Relaxed structures from a DFT study of Ru(tmm)(CO)3 adsorbed on Ru(10-15)

They can include metastable forms and reference structures, such as a clean host or a free molecule. Learned potentials proposed many of the starting structures, and made any amorphous part.

A slab (C7H6O3Ru101), relaxed in rev-vdW-DF2 with the first 50 atoms held:
117
Lattice="14.2115 0 0 -6.4626 11.9131 0 0 0 25" pbc="T T F"
Ru 7.378 0.919 6
Ru 6.086 3.301 6
Ru 4.793 5.684 6
Ru 3.501 8.067 6
Ru 2.208 10.449 6
Ru 0.273 0.148 6.134
Ru -1.02 2.53 6.134
Ru -2.312 4.913 6.134
Ru -3.605 7.296 6.134
Ru -4.897 9.678 6.134
Ru 4.793 1.058 6.803
Ru 3.501 3.441 6.803
Ru 2.208 5.824 6.803
Ru 0.916 8.206 6.803
Ru -0.377 10.589 6.803
Ru 11.899 0.287 6.937
Ru 10.607 2.67 6.937
Ru 9.314 5.053 6.937
Ru 8.022 7.435 6.937
Ru 6.729 9.818 6.937
Ru 2.208 1.198 7.607
Ru 0.916 3.581 7.607
Ru -0.377 5.963 7.607
Ru -1.669 8.346 7.607
Ru -2.962 10.729 7.607
Ru 9.314 0.427 7.741
Ru 8.022 2.81 7.741
Ru 6.729 5.192 7.741
Ru 5.437 7.575 7.741
Ru 4.144 9.957 7.741
Ru -0.377 1.338 8.411
Ru -1.669 3.72 8.411
Ru -2.962 6.103 8.411
Ru -4.254 8.485 8.411
Ru -5.547 10.868 8.411
Ru 6.729 0.567 8.544
Ru 5.437 2.949 8.544
Ru 4.144 5.332 8.544
Ru 2.852 7.714 8.544
Ru 1.559 10.097 8.544
Ru 11.25 1.477 9.214
Ru 9.957 3.86 9.214
Ru 8.665 6.242 9.214
Ru 7.372 8.625 9.214
Ru 6.08 11.008 9.214
Ru 4.144 0.706 9.348
Ru 2.852 3.089 9.348
Ru 1.559 5.471 9.348
Ru 0.267 7.854 9.348
Ru -1.026 10.237 9.348
Ru 8.669 1.624 10.012
Ru 7.375 4.01 10.009
Ru 6.086 6.385 10.01
Ru 4.797 8.764 10.007
Ru 3.489 11.153 10.014
Ru 1.571 0.841 10.114
Ru 0.281 3.23 10.126
Ru -1.021 5.61 10.116
Ru -2.308 7.99 10.117
Ru -3.599 10.379 10.116
Ru 6.073 1.763 10.8
Ru 4.792 4.143 10.797
Ru 3.495 6.518 10.806
Ru 2.184 8.895 10.777
Ru 0.901 11.288 10.798
Ru 13.187 0.977 10.946
Ru 11.887 3.368 10.944
Ru 9.3 8.121 10.936
Ru 7.999 10.509 10.942
Ru 10.599 5.734 10.953
Ru 0.892 6.64 11.632
Ru -0.412 9.052 11.627
Ru 3.473 1.884 11.658
Ru 9.266 3.523 11.704
Ru 2.185 4.286 11.657
Ru 7.999 5.892 11.741
Ru 6.714 8.266 11.722
Ru 5.427 10.638 11.705
Ru -1.681 11.414 11.657
Ru 10.565 1.149 11.79
Ru 0.952 2.01 12.337
Ru -0.413 4.421 12.345
Ru -1.712 6.769 12.34
Ru -3.004 9.157 12.333
Ru -4.291 11.537 12.34
Ru 7.939 1.245 12.474
Ru 6.671 3.63 12.469
Ru 5.389 6.004 12.474
Ru 4.131 8.408 12.459
Ru 2.817 10.786 12.453
Ru 12.623 2.184 13.095
Ru 11.291 4.557 13.127
Ru 9.99 6.981 13.094
Ru 8.72 9.327 13.093
Ru 7.433 11.729 13.143
Ru 5.466 1.437 13.234
Ru 4.184 3.82 13.232
Ru 2.91 6.173 13.271
Ru 1.586 8.589 13.287
Ru 0.299 10.996 13.272
C 10.76 1.965 13.806
Ru 4.606 11.82 14.166
O 10.247 2.984 14.35
H 4.691 8.987 14.391
C 4.017 9.736 14.92
C 6.416 11.232 14.875
C 2.473 7.692 15.127
C 2.632 9.143 15.06
C 1.395 9.897 15.138
H 1.507 10.996 15.242
H 3.411 7.115 15.284
H 1.628 7.296 15.703
H 0.58 9.476 15.737
C 10.347 0.363 15.839
O 6.888 10.731 15.844
H 4.484 9.736 15.923
O 9.88 0.623 16.866

A slab (C7H6O3Ru101), relaxed in rev-vdW-DF2 with the first 50 atoms held:
117
Lattice="14.2115 0 0 -6.4626 11.9131 0 0 0 25" pbc="T T F"
Ru 7.378 0.919 6
Ru 6.086 3.301 6
Ru 4.793 5.684 6
Ru 3.501 8.067 6
Ru 2.208 10.449 6
Ru 0.273 0.148 6.134
Ru -1.02 2.53 6.134
Ru -2.312 4.913 6.134
Ru -3.605 7.296 6.134
Ru -4.897 9.678 6.134
Ru 4.793 1.058 6.803
Ru 3.501 3.441 6.803
Ru 2.208 5.824 6.803
Ru 0.916 8.206 6.803
Ru -0.377 10.589 6.803
Ru 11.899 0.287 6.937
Ru 10.607 2.67 6.937
Ru 9.314 5.053 6.937
Ru 8.022 7.435 6.937
Ru 6.729 9.818 6.937
Ru 2.208 1.198 7.607
Ru 0.916 3.581 7.607
Ru -0.377 5.963 7.607
Ru -1.669 8.346 7.607
Ru -2.962 10.729 7.607
Ru 9.314 0.427 7.741
Ru 8.022 2.81 7.741
Ru 6.729 5.192 7.741
Ru 5.437 7.575 7.741
Ru 4.144 9.957 7.741
Ru -0.377 1.338 8.411
Ru -1.669 3.72 8.411
Ru -2.962 6.103 8.411
Ru -4.254 8.485 8.411
Ru -5.547 10.868 8.411
Ru 6.729 0.567 8.544
Ru 5.437 2.949 8.544
Ru 4.144 5.332 8.544
Ru 2.852 7.714 8.544
Ru 1.559 10.097 8.544
Ru 11.25 1.477 9.214
Ru 9.957 3.86 9.214
Ru 8.665 6.242 9.214
Ru 7.372 8.625 9.214
Ru 6.08 11.008 9.214
Ru 4.144 0.706 9.348
Ru 2.852 3.089 9.348
Ru 1.559 5.471 9.348
Ru 0.267 7.854 9.348
Ru -1.026 10.237 9.348
Ru 8.666 1.616 10.015
Ru 7.383 4.007 10.011
Ru 6.079 6.384 10.014
Ru 4.774 8.771 10
Ru 3.488 11.152 10.002
Ru 1.565 0.843 10.119
Ru 0.276 3.23 10.118
Ru -1.016 5.616 10.114
Ru -2.307 7.995 10.111
Ru -3.601 10.383 10.127
Ru 6.08 1.762 10.803
Ru 4.793 4.135 10.802
Ru 3.492 6.519 10.804
Ru 2.193 8.904 10.795
Ru 0.913 11.289 10.807
Ru 13.169 0.956 10.924
Ru 11.876 3.364 10.932
Ru 10.582 5.75 10.942
Ru 9.294 8.143 10.95
Ru 7.996 10.503 10.957
Ru 0.889 6.657 11.647
Ru -0.404 9.033 11.647
Ru 10.591 1.143 11.721
Ru 3.464 1.88 11.653
Ru 9.29 3.498 11.744
Ru 2.179 4.272 11.651
Ru 7.996 5.887 11.738
Ru 6.717 8.259 11.696
Ru 5.363 10.661 11.69
Ru -1.696 11.416 11.655
Ru 0.874 2.042 12.317
Ru -0.419 4.41 12.319
Ru -1.715 6.783 12.331
Ru -2.971 9.158 12.327
Ru -4.279 11.535 12.337
Ru 7.961 1.247 12.481
Ru 6.689 3.624 12.475
Ru 5.386 5.978 12.474
Ru 4.117 8.354 12.591
Ru 2.83 10.794 12.638
Ru 12.579 2.249 13.116
Ru 11.279 4.602 13.086
Ru 10.009 6.961 13.094
Ru 8.722 9.325 13.15
Ru 5.472 1.437 13.235
Ru 4.188 3.8 13.232
Ru 2.867 6.138 13.248
Ru 1.54 8.533 13.245
Ru 0.246 10.974 13.246
Ru 7.412 11.757 13.206
Ru 5.198 10.419 14.171
C 7.071 9.859 14.406
C 4.744 8.399 14.485
C 3.067 10.822 14.597
O 7.832 9.22 15.142
C 0.202 0.578 15.183
H 0.975 1.354 15.211
C 12.756 2.477 15.222
C 13.047 1.059 15.271
H -0.625 3.154 15.45
O 4.849 7.824 15.516
C 11.938 0.128 15.556
H 10.994 0.653 15.736
H 11.802 2.781 15.669
O 2.577 10.894 15.672
H -6.001 11.62 15.793
H 5.706 11.35 16.392

A slab (C7H6O3Ru101), relaxed in rev-vdW-DF2 with the first 50 atoms held:
117
Lattice="14.2115 0 0 -6.4626 11.9131 0 0 0 25" pbc="T T F"
Ru 7.378 0.919 6
Ru 6.086 3.301 6
Ru 4.793 5.684 6
Ru 3.501 8.067 6
Ru 2.208 10.449 6
Ru 0.273 0.148 6.134
Ru -1.02 2.53 6.134
Ru -2.312 4.913 6.134
Ru -3.605 7.296 6.134
Ru -4.897 9.678 6.134
Ru 4.793 1.058 6.803
Ru 3.501 3.441 6.803
Ru 2.208 5.824 6.803
Ru 0.916 8.206 6.803
Ru -0.377 10.589 6.803
Ru 11.899 0.287 6.937
Ru 10.607 2.67 6.937
Ru 9.314 5.053 6.937
Ru 8.022 7.435 6.937
Ru 6.729 9.818 6.937
Ru 2.208 1.198 7.607
Ru 0.916 3.581 7.607
Ru -0.377 5.963 7.607
Ru -1.669 8.346 7.607
Ru -2.962 10.729 7.607
Ru 9.314 0.427 7.741
Ru 8.022 2.81 7.741
Ru 6.729 5.192 7.741
Ru 5.437 7.575 7.741
Ru 4.144 9.957 7.741
Ru -0.377 1.338 8.411
Ru -1.669 3.72 8.411
Ru -2.962 6.103 8.411
Ru -4.254 8.485 8.411
Ru -5.547 10.868 8.411
Ru 6.729 0.567 8.544
Ru 5.437 2.949 8.544
Ru 4.144 5.332 8.544
Ru 2.852 7.714 8.544
Ru 1.559 10.097 8.544
Ru 11.25 1.477 9.214
Ru 9.957 3.86 9.214
Ru 8.665 6.242 9.214
Ru 7.372 8.625 9.214
Ru 6.08 11.008 9.214
Ru 4.144 0.706 9.348
Ru 2.852 3.089 9.348
Ru 1.559 5.471 9.348
Ru 0.267 7.854 9.348
Ru -1.026 10.237 9.348
Ru 8.673 1.617 10.018
Ru 7.377 4.003 10.006
Ru 6.088 6.377 10.011
Ru 4.787 8.778 10.01
Ru 3.499 11.144 9.988
Ru 1.567 0.861 10.134
Ru 0.267 3.239 10.108
Ru -1.022 5.621 10.117
Ru -2.309 8.005 10.124
Ru -3.6 10.383 10.12
Ru 6.074 1.758 10.799
Ru 4.79 4.142 10.796
Ru 3.495 6.519 10.797
Ru 2.194 8.898 10.794
Ru 0.908 11.287 10.807
Ru 13.181 0.984 10.943
Ru 11.888 3.349 10.94
Ru 10.582 5.745 10.945
Ru 8.013 10.502 10.945
Ru 9.289 8.142 10.954
Ru 3.481 1.874 11.648
Ru 2.181 4.264 11.647
Ru -0.4 9.041 11.646
Ru 10.577 1.143 11.716
Ru 9.304 3.503 11.718
Ru 8.006 5.877 11.734
Ru 0.883 6.65 11.655
Ru 6.705 8.228 11.706
Ru -1.681 11.407 11.669
Ru 5.438 10.616 11.822
Ru 0.91 2.097 12.329
Ru -0.413 4.443 12.319
Ru -1.726 6.791 12.34
Ru -3.026 9.166 12.348
Ru -4.27 11.545 12.34
Ru 7.951 1.28 12.466
Ru 6.683 3.622 12.471
Ru 5.38 5.996 12.471
Ru 4.071 8.342 12.473
Ru 2.824 10.749 12.529
Ru 11.341 4.604 13.12
Ru 9.985 6.967 13.101
Ru 8.681 9.36 13.132
Ru 7.45 11.782 13.089
Ru 5.468 1.447 13.238
Ru 12.575 2.201 13.184
Ru 4.191 3.803 13.231
Ru 2.892 6.17 13.236
Ru 1.584 8.508 13.232
Ru 0.302 10.967 13.287
C 6.219 10.334 13.764
Ru 4.705 11.777 14.188
O 6.794 9.358 14.336
C 2.744 11.348 14.434
H 9.627 2.001 14.936
C 11.578 2.842 15.197
C 11.035 4.2 15.166
O 1.77 11.389 15.169
C 10.618 1.706 15.31
C -1.231 2.603 15.303
H 9.969 4.277 15.416
H -0.566 3.456 15.462
H -2.562 4.959 15.672
H -0.894 1.666 15.751
C 5.139 11.213 15.932
H 10.508 1.423 16.37
O 5.366 10.857 17.007
